Relaxed crystal structures

ScTa4C4 (I4/m), relaxed in r2SCAN:
{"group": "I4/m", "cell": {"a": 7.144, "c": 4.419}, "sites": [["Sc", "2a", 0, 0, 0], ["Ta", "8h", 0.1821, 0.384, 0], ["C", "8h", 0.1001, 0.6966, 0]]}

ScTa4C5 (R-3m), relaxed in r2SCAN:
{"group": "R-3m", "cell": {"a": 3.171, "c": 39.029}, "sites": [["Sc", "3a", 0, 0, 0], ["Ta", "6c", 0, 0, 0.1994], ["Ta", "6c", 0, 0, 0.4007], ["C", "3b", 0, 0, 0.5], ["C", "6c", 0, 0, 0.101], ["C", "6c", 0, 0, 0.297]]}

ScTa4C5 (I4/m), relaxed in r2SCAN:
{"group": "I4/m", "cell": {"a": 7.08, "c": 4.483}, "sites": [["Sc", "2a", 0, 0, 0], ["Ta", "8h", 0.2009, 0.3966, 0], ["C", "2b", 0, 0, 0.5], ["C", "8h", 0.0995, 0.6959, 0]]}

Sc4C (P-3m1), relaxed in r2SCAN:
{"group": "P-3m1", "cell": {"a": 3.282, "c": 11.263}, "sites": [["Sc", "2d", "1/3", "2/3", 0.1096], ["Sc", "2d", "1/3", "2/3", 0.3866], ["C", "1a", 0, 0, 0]]}

Sc7C5 (C2/m), relaxed in r2SCAN:
{"group": "C2/m", "cell": {"a": 10.918, "b": 3.317, "c": 9.787, "beta": 106.15}, "sites": [["Sc", "2a", 0, 0, 0], ["Sc", "4i", 0.1511, 0, 0.554], ["Sc", "4i", 0.2347, 0, 0.8643], ["Sc", "4i", 0.4539, 0, 0.714], ["C", "2d", 0, 0.5, 0.5], ["C", "4i", 0.1911, 0, 0.3094], ["C", "4i", 0.3848, 0, 0.0746]]}
